Relaxed surfaces of RbN8Hf6 (P2/m)

Miller indices refer to the conventional cell with roughly a = 5.6 Å, b = 3.2 Å, c = 12.2 Å, beta = 98.8°. A slab's termination, or an adsorbate's site, needn't be the most stable one. Unless it was free, the lattice is the bulk crystal's, which may come from another functional.

A (001) slab (12 Hf, 16 N and 2 Rb atoms), relaxed in r2SCAN:
30
Lattice="6.4694 0 0 3.2031 5.6208 0 0 0 28.1451" pbc="T T F"
Rb 9.617 5.589 8.183
N 1.538 0.893 10.411
N 4.813 0.893 10.41
N 3.159 3.74 10.41
N 6.394 3.716 10.45
Hf 3.176 1.846 11.21
Hf 6.41 1.857 11.294
Hf 4.787 4.65 11.294
Hf 8.002 4.65 11.295
N 4.773 2.773 12.821
N 8.017 2.774 12.823
N 6.379 5.592 12.823
N 9.614 5.587 12.842
Hf 1.555 0.903 14.073
Hf 4.789 0.903 14.073
Hf 3.156 3.714 14.073
Hf 6.391 3.714 14.073
N 3.168 1.841 15.303
N 6.403 1.836 15.322
N 4.765 4.654 15.322
N 8.009 4.654 15.324
Hf 4.779 2.777 16.85
Hf 7.995 2.778 16.851
Hf 6.371 5.571 16.851
Hf 9.605 5.582 16.935
N 1.572 0.913 17.735
N 4.765 0.914 17.735
N 3.154 3.688 17.735
N 6.387 3.712 17.695
Rb 3.164 1.839 19.962

A (11-3) slab (30 Hf, 40 N and 5 Rb atoms), relaxed in r2SCAN with the first 19 atoms held:
75
Lattice="6.4694 0 0 -0.1571 14.3217 0 0 0 26.5528" pbc="T T F"
N 0.026 1.785 11.394
N 3.233 1.807 11.362
N 1.48 8.418 12.756
N 4.743 8.396 12.788
Hf 3.106 9.606 13.14
Hf 6.351 9.657 13.116
N 1.485 11.434 13.128
N 4.711 11.441 13.118
Rb -0.063 5.83 13.276
Hf -0.142 12.991 13.276
Hf 3.093 12.991 13.276
N 1.632 0.22 13.434
N 4.858 0.227 13.425
Hf -0.008 2.003 13.437
Hf 3.236 2.054 13.413
N 4.863 3.242 13.797
N 1.6 3.265 13.764
N 3.11 9.853 15.191
N 6.316 9.875 15.159
Rb 3.735 3.153 7.683
N 4.759 5.741 7.723
N 1.569 5.598 7.936
Hf 3.148 6.758 8.236
Hf -0.059 6.678 8.265
N 1.492 8.67 8.418
N 4.723 8.69 8.485
Hf 3.112 10.041 8.665
Hf 6.334 10.032 8.657
N 1.486 11.633 8.707
N 4.72 11.629 8.678
N 1.643 0.232 8.95
N 4.863 0.249 8.935
Hf -0.14 13.308 8.862
Hf 3.095 13.292 8.869
N 3.119 6.903 10.338
N 6.38 6.874 10.374
Rb 1.621 4.265 10.568
Hf 4.744 8.031 10.727
Hf 1.517 8.077 10.714
N 6.343 10.004 10.739
N 3.099 9.998 10.753
Hf 1.629 0.575 11.034
Hf 4.863 0.643 10.997
Hf 1.482 11.526 10.961
Hf 4.718 11.543 10.964
N -0.142 13.108 10.983
N 3.103 13.109 10.99
Hf 4.714 11.085 15.519
Hf 1.625 0.117 15.588
Hf 4.861 0.134 15.592
Hf 1.48 11.017 15.555
N -0.141 12.874 15.569
N 3.083 12.873 15.563
N 0 1.656 15.814
N 3.244 1.662 15.8
Hf 1.599 3.63 15.826
Hf 4.825 3.584 15.839
Rb 4.721 7.396 15.985
N -0.038 4.786 16.179
N 3.224 4.758 16.214
N 1.479 11.411 17.618
N 4.7 11.428 17.603
Hf 3.091 12.69 17.683
Hf 6.326 12.674 17.69
N 4.857 0.028 17.845
N 1.623 0.031 17.875
Hf 0.008 1.628 17.896
Hf 3.231 1.62 17.887
N 1.62 2.97 18.068
N 4.851 2.99 18.134
Hf 3.195 4.902 18.316
Hf 6.402 4.982 18.288
N 4.773 6.062 18.617
N 1.584 5.919 18.83
Rb 2.607 8.507 18.87

A (100) slab (24 Hf, 32 N and 4 Rb atoms), relaxed in r2SCAN:
60
Lattice="6.5009 0 0 0 12.407 0 0 0 26.9411" pbc="T T F"
N 4.929 4.135 8.046
Hf 4.928 6.215 8.241
N 1.679 2.835 8.467
N 3.444 7.513 8.809
N 6.412 7.513 8.808
Hf 0.146 3.744 9.26
Hf 3.211 3.744 9.259
Hf 1.677 8.871 9.488
Hf 4.928 9.042 9.557
Rb 1.68 0.268 9.807
N 0.117 10.125 10.049
N 3.238 10.124 10.049
N 1.678 5.185 10.15
N 4.928 5.387 10.286
Hf 0.1 6.559 10.767
Hf 3.255 6.559 10.766
N 0.035 2.98 11.219
N 3.32 2.98 11.218
N 1.677 8.052 11.45
N 4.928 8.099 11.456
Hf 4.928 4.007 12.035
Hf 1.678 3.936 12.051
Hf 0.057 9.761 12.122
Hf 3.297 9.76 12.123
N 0.05 5.67 12.83
N 3.303 5.67 12.83
N 1.677 10.814 12.872
N 4.928 10.808 12.87
Rb 0.052 0.9 13.468
Rb 3.302 0.901 13.473
Hf 1.677 7.077 13.461
Hf 4.928 7.131 13.48
N 1.678 3.4 14.071
N 4.928 3.394 14.069
N 0.052 8.538 14.111
N 3.3 8.538 14.111
Hf 0.046 4.448 14.819
Hf 3.308 4.447 14.819
Hf 1.677 10.201 14.906
Hf 4.929 10.272 14.89
N 1.678 6.109 15.485
N 4.927 6.156 15.491
N 0.069 11.228 15.723
N 3.285 11.228 15.722
Hf 0.004 7.649 16.175
Hf 3.35 7.649 16.174
N 1.677 8.821 16.655
N 4.928 9.023 16.791
N 3.367 4.083 16.892
N 6.488 4.084 16.892
Rb 4.93 1.533 17.134
Hf 1.677 5.166 17.384
Hf 4.928 5.337 17.453
Hf 3.396 10.464 17.681
Hf 6.462 10.464 17.682
N 0.193 6.695 18.132
N 3.161 6.695 18.133
N 4.929 11.373 18.474
Hf 1.678 7.993 18.7
N 1.679 10.073 18.895

A (11-2) slab (24 Hf, 32 N and 4 Rb atoms), relaxed in r2SCAN with the first 21 atoms held:
60
Lattice="6.4694 0 0 1.476 13.0867 0 0 0 26.4919" pbc="T T F"
N 1.508 7.527 11.491
N 4.751 7.519 11.499
Hf 3.125 9.022 11.931
Hf 6.359 9.022 11.931
N 1.498 10.526 12.363
N 4.741 10.517 12.371
Hf 3.101 12.27 12.701
Hf 6.346 12.324 12.686
Rb 1.57 2.975 13.246
N 3.113 5.614 13.209
N 6.376 5.586 13.237
N 6.496 0.335 13.283
N 3.233 0.363 13.255
Hf 4.74 6.712 13.805
Hf 1.514 6.766 13.791
N 3.118 8.51 14.129
N 6.344 8.519 14.121
Hf 1.491 10.014 14.561
Hf 4.726 10.014 14.561
N 3.108 11.509 15.001
N 6.334 11.517 14.993
Rb 4.869 2.37 6.131
N 6.357 4.079 7.594
N 3.194 3.86 7.784
Hf 1.549 4.803 8.421
Hf 4.762 4.912 8.45
N 3.132 6.664 8.951
N 6.362 6.676 9.025
Hf 1.505 7.973 9.45
Hf 4.752 7.984 9.46
N 6.362 9.521 9.743
N 3.124 9.518 9.763
Rb 3.382 1.897 10.228
Hf 1.5 11.131 10.282
Hf 4.734 11.095 10.293
N 1.538 4.555 10.527
N 4.747 4.586 10.518
N 3.131 12.339 10.586
N 6.34 12.348 10.578
Hf 6.375 5.626 11.137
Hf 3.14 5.67 11.133
Hf 3.249 0.344 15.367
Hf 6.471 0.31 15.374
N 1.615 1.406 15.93
N 1.484 6.706 15.891
N 4.745 6.703 15.896
N 4.868 1.38 15.978
Hf 3.115 7.897 16.222
Hf 6.352 7.944 16.204
Rb 6.204 4.13 16.577
N 1.494 9.517 16.707
N 4.724 9.518 16.719
Hf 3.109 11.082 17.043
Hf 6.335 11.087 17.041
N 1.488 12.364 17.511
N 4.723 12.363 17.462
Hf 1.619 1.16 18.048
Hf 4.858 1.119 18.082
N 6.47 2.095 18.618
N 3.24 1.948 18.783

A (21-3) slab (36 Hf, 48 N and 6 Rb atoms), relaxed in r2SCAN with the first 34 atoms held:
90
Lattice="8.5761 0 0 -0.1185 13.1692 0 0 0 27.4977" pbc="T T F"
N 1.778 3.952 11.659
Hf 8.503 4.871 11.663
Hf 4.187 10.974 11.893
N 2.365 11.923 11.919
N 6.04 9.433 12.138
Rb 3.648 1.56 12.264
Hf 7.877 8.145 12.264
N 1.138 6.857 12.39
N 4.812 4.366 12.609
Hf 2.99 5.316 12.636
Hf 7.251 11.419 12.865
N 5.4 12.337 12.869
N 0.514 9.83 13.114
Hf 2.357 8.535 13.25
N 4.2 7.24 13.386
N 7.89 4.732 13.631
Hf 6.039 5.651 13.634
Hf 1.724 11.754 13.864
N -0.099 12.703 13.891
N 3.576 10.213 14.11
Rb 1.184 2.34 14.235
Hf 5.413 8.925 14.235
N 7.25 7.637 14.361
N 2.349 5.147 14.58
Hf 0.526 6.096 14.607
Hf 4.787 12.199 14.837
N 2.936 13.118 14.84
N 6.626 10.61 15.085
Hf 8.469 9.315 15.221
N 1.736 8.02 15.357
N 5.426 5.512 15.602
Hf 3.575 6.431 15.605
Hf 7.836 12.534 15.835
N 6.132 0.314 15.862
N 7.329 8.964 8.159
Hf 0.75 9.146 8.195
N 2.447 7.879 8.31
N 1.005 3.074 8.483
N 6.052 5.503 8.524
Hf 4.242 6.641 8.51
Rb 2.515 0.517 8.611
Hf 7.934 4.176 8.72
N 1.761 10.722 8.885
Hf 3.567 9.663 9.21
Hf 7.169 7.148 9.331
N 5.143 8.195 9.311
N 0.389 5.739 9.581
Hf 2.338 3.983 9.674
N 4.098 3.02 9.786
Hf 6.644 10 9.93
N 4.855 11.087 9.892
Rb 6.604 0.77 10.219
Hf 1.69 7.216 10.275
N 0.165 8.692 10.281
N 3.601 6.004 10.381
N 7.282 3.625 10.515
Hf 5.328 4.384 10.542
Hf 1.092 10.639 10.902
N 7.815 11.477 10.867
N 3.024 9.069 11.178
Hf 4.879 7.707 11.358
N 6.667 6.52 11.473
N 1.103 10.905 16.032
Hf 2.915 9.741 16.124
N 4.752 8.387 16.305
Rb 7.319 3.171 16.584
N 8.515 6.001 16.601
Hf 6.66 6.852 16.581
N 0.601 0.684 16.907
Hf 2.45 13.089 16.922
N 4.157 11.429 17.057
N 7.618 8.787 17.205
Hf 6.083 10.257 17.214
N 2.924 6.387 17.608
Hf 1.12 7.407 17.568
Hf 5.577 0.275 17.843
N 3.787 1.141 17.839
N 7.394 11.724 17.938
N 2.616 9.283 18.17
Hf 0.602 10.312 18.176
Hf 4.202 7.821 18.276
Rb 4.224 3.832 18.552
N 5.997 6.761 18.592
Hf 8.567 0.177 18.734
N 6.931 1.269 18.919
N 1.706 11.948 18.938
Hf 3.53 10.85 18.954
N 5.313 9.596 19.168
Hf 7.014 8.315 19.302
N 0.437 8.472 19.325

A (21-3) slab (36 Hf, 48 N and 6 Rb atoms), relaxed in r2SCAN with the first 33 atoms held:
90
Lattice="8.5761 0 0 -0.1185 13.1692 0 0 0 27.4829" pbc="T T F"
N 1.736 8.02 11.648
N 5.426 5.512 11.893
Hf 3.575 6.431 11.896
Hf 7.836 12.534 12.126
N 6.132 0.314 12.153
N 1.112 10.993 12.372
Rb 7.296 3.12 12.497
Hf 2.949 9.705 12.497
N 4.786 8.417 12.623
N 8.461 5.927 12.842
Hf 6.639 6.876 12.869
N 0.591 0.729 13.102
Hf 2.323 12.979 13.099
N 4.162 11.39 13.347
Hf 6.005 10.095 13.483
N 7.848 8.8 13.619
N 2.962 6.293 13.864
Hf 1.111 7.211 13.867
Hf 5.49 0.145 14.097
N 3.668 1.094 14.124
N 7.224 11.773 14.343
Rb 4.832 3.901 14.469
Hf 0.485 10.485 14.469
N 2.322 9.197 14.594
N 5.997 6.707 14.813
Hf 4.175 7.656 14.84
Hf 8.554 0.59 15.07
N 6.703 1.509 15.073
N 1.698 12.171 15.318
Hf 3.541 10.875 15.454
N 5.384 9.58 15.59
N 0.498 7.073 15.835
Hf 7.223 7.991 15.838
N 1.681 4.193 7.855
Hf 0.066 5.223 7.967
Rb 4.203 1.652 8.204
N 2.549 11.835 8.171
Hf 4.222 10.848 8.385
N 6.136 9.502 8.581
Hf 7.779 8.259 8.717
N 1.097 6.889 8.781
N 4.773 4.414 8.867
Hf 2.991 5.305 8.93
N 5.406 12.258 9.172
Hf 7.188 11.263 9.408
N 0.46 9.746 9.505
Hf 2.254 8.413 9.624
N 7.907 4.77 9.773
N 4.09 7.224 9.801
Hf 5.946 5.589 9.853
Hf 1.751 11.73 9.977
N -0.112 12.655 10.144
Rb 1.242 2.267 10.207
Hf 5.303 8.783 10.444
N 3.607 10.236 10.398
N 7.245 7.711 10.664
N 2.34 5.108 10.883
Hf 0.529 6.019 10.906
N 2.907 13.085 11.117
Hf 4.739 12.199 11.164
N 6.651 10.638 11.384
Hf 8.477 9.335 11.578
Hf 3.014 0.98 16.044
N 1.212 1.906 16.078
N 4.757 12.497 16.283
Hf 6.611 11.288 16.361
N 8.435 9.983 16.607
Rb 2.342 4.773 16.768
N 3.591 7.546 16.83
Hf 1.705 8.408 16.938
Hf 6.201 1.504 17.139
N 4.235 2.298 17.124
N 7.779 12.978 17.311
N 2.929 10.424 17.482
Hf 4.831 8.942 17.604
Hf 1.125 11.691 17.627
N 6.571 7.972 17.825
Hf 0.633 1.818 18.05
N 7.419 2.69 18.078
N 2.514 0.158 18.178
Hf 4.168 12.059 18.23
N 5.931 10.808 18.463
N 0.92 8.149 18.718
Hf 7.961 9.315 18.678
Rb 7.978 5.44 18.767
Hf 3.606 1.833 18.955
N 1.944 2.867 19.121
N 5.361 0.394 19.178
Hf 7.035 12.369 19.18
N 0.137 11.22 19.358

A (101) slab (36 Hf, 48 N and 6 Rb atoms), relaxed in r2SCAN with the first 46 atoms held:
90
Lattice="6.5009 0 0 0 14.4072 0 0 0 30.1623" pbc="T T F"
N 1.625 2.595 12.247
N 4.876 2.595 12.247
Hf 0 3.82 12.604
Hf 3.25 3.82 12.604
N 1.625 5.644 12.569
N 4.876 5.644 12.569
Rb 0 0 12.704
Rb 3.25 0 12.704
Hf 0 7.204 12.704
Hf 3.25 7.204 12.704
N 1.625 8.763 12.839
N 4.876 8.763 12.839
Hf 0 10.587 12.804
Hf 3.25 10.587 12.804
N 1.625 11.812 13.161
N 4.876 11.812 13.161
N 0 4.117 14.633
N 3.25 4.117 14.633
Hf 1.625 5.335 14.942
Hf 4.876 5.335 14.942
N 0 7.132 14.948
N 3.25 7.132 14.948
Hf 1.625 8.677 15.081
Hf 4.876 8.677 15.081
N 0 10.223 15.214
N 3.25 10.223 15.214
Hf 1.625 12.019 15.22
Hf 4.876 12.019 15.22
N 0 13.238 15.529
N 3.25 13.238 15.529
N 1.625 5.543 17.001
N 4.876 5.543 17.001
N 1.625 8.591 17.323
N 4.876 8.591 17.323
Hf 0 6.767 17.358
Hf 3.25 6.767 17.358
Rb 0 2.947 17.458
Rb 3.25 2.947 17.458
Hf 0 10.151 17.458
Hf 3.25 10.151 17.458
N 1.625 11.71 17.593
N 4.876 11.71 17.593
Hf 0 13.535 17.558
Hf 3.25 13.535 17.558
N 1.625 0.352 17.915
N 4.876 0.352 17.915
Rb 0 11.38 8.072
Hf 0 4.374 8.212
N 1.477 5.808 8.194
N 5.024 5.808 8.194
Hf 3.25 7.384 8.318
Hf 0 7.482 8.334
N 1.654 8.721 8.38
N 4.847 8.721 8.38
N 0 2.355 8.855
N 3.25 1.312 9.844
Hf 1.726 2.506 10.137
Hf 4.775 2.506 10.137
N 3.25 4.159 10.325
N 0 4.412 10.39
Hf 1.684 5.675 10.37
Hf 4.817 5.675 10.37
N 3.25 7.319 10.45
Hf 1.645 9.117 10.443
Hf 4.856 9.117 10.443
N 0 7.346 10.471
N 0 10.327 10.75
N 3.25 10.325 10.783
N 0 7.029 19.38
N 3.25 7.027 19.413
Hf 1.606 8.237 19.719
Hf 4.895 8.237 19.719
N 0 10.036 19.713
N 3.25 10.008 19.692
Hf 1.567 11.679 19.792
Hf 4.934 11.679 19.792
N 3.25 12.943 19.773
N 0 13.195 19.837
Hf 1.524 0.441 20.025
Hf 4.977 0.441 20.025
N 0 1.636 20.319
N 3.25 0.592 21.307
N 1.596 8.633 21.783
N 4.905 8.633 21.783
Hf 3.25 9.873 21.828
Hf 0 9.971 21.845
N 1.773 11.546 21.968
N 4.728 11.546 21.968
Hf 3.25 12.98 21.951
Rb 3.25 5.974 22.09
